Relaxed structures: P6/mmm TaB2(0001) on P-6m2 InSe(0001)

7 cells of TaB2(0001) on 4 of InSe(0001), with [1-540] along [11-20]; the film is strained by −1.2% and −1.2% in the plane and +1.2% along its normal. The learned potential PET-MAD placed the film on the substrate, for up to three pairs of terminations. DFT then relaxed up to 6 Å on each side of the interface, with the rest of the substrate held and the rest of the film rigid, and the same atoms of each slab alone.

The strained slab of P6/mmm TaB2(0001) alone (56 B and 28 Ta atoms), relaxed in r2SCAN+rVV10:
84
Lattice="8.0519 0 0 -4.026 6.9732 0 0 0 25.6" pbc="T T F"
Ta 1.802 0.463 7.046
Ta 4.678 1.459 7.046
Ta -0.498 2.455 7.046
Ta 2.377 3.451 7.046
Ta 5.253 4.448 7.046
Ta 0.077 5.444 7.046
Ta 2.953 6.44 7.046
B 3.53 0.127 8.581
B 0.075 0.798 8.581
B 6.406 1.124 8.581
B 2.951 1.794 8.581
B 1.229 2.12 8.581
B 5.826 2.791 8.581
B 4.105 3.116 8.581
B 0.65 3.787 8.581
B -1.071 4.112 8.581
B 3.526 4.783 8.581
B 1.804 5.108 8.581
B -1.651 5.779 8.581
B -3.372 6.105 8.581
B 1.225 6.775 8.581
Ta 1.802 0.463 10.261
Ta 4.678 1.459 10.261
Ta -0.498 2.455 10.261
Ta 2.377 3.451 10.261
Ta 5.253 4.448 10.261
Ta 0.077 5.444 10.261
Ta 2.953 6.44 10.261
B 3.528 0.131 11.928
B 0.077 0.795 11.928
B 6.404 1.127 11.928
B 2.953 1.791 11.928
B 1.227 2.123 11.928
B 5.828 2.787 11.928
B 4.103 3.119 11.928
B 0.652 3.783 11.928
B -1.073 4.115 11.928
B 3.528 4.78 11.928
B 1.802 5.112 11.928
B -1.649 5.776 11.928
B -3.374 6.108 11.928
B 1.227 6.772 11.928
Ta 1.802 0.463 13.604
Ta 4.678 1.459 13.604
Ta -0.498 2.455 13.604
Ta 2.377 3.451 13.604
Ta 5.253 4.448 13.604
Ta 0.077 5.444 13.604
Ta 2.953 6.44 13.604
B 3.527 0.131 15.266
B 0.076 0.794 15.266
B 6.403 1.127 15.266
B 2.952 1.791 15.266
B 1.227 2.123 15.266
B 5.828 2.787 15.266
B 4.103 3.119 15.266
B 0.652 3.783 15.266
B -1.074 4.115 15.266
B 3.527 4.779 15.266
B 1.802 5.112 15.266
B -1.649 5.775 15.266
B -3.374 6.108 15.266
B 1.227 6.771 15.266
Ta 1.803 0.46 16.925
Ta 4.678 1.456 16.925
Ta -0.498 2.452 16.925
Ta 2.378 3.449 16.925
Ta 5.254 4.445 16.925
Ta 0.077 5.441 16.925
Ta 2.953 6.437 16.925
B 3.53 0.129 18.575
B 0.079 0.792 18.574
B 6.406 1.125 18.575
B 2.955 1.788 18.574
B 1.23 2.122 18.575
B 5.83 2.784 18.574
B 4.106 3.118 18.575
B 0.654 3.78 18.574
B -1.071 4.114 18.575
B 3.53 4.776 18.574
B 1.805 5.11 18.575
B -1.646 5.773 18.574
B -3.371 6.106 18.575
B 1.229 6.769 18.574
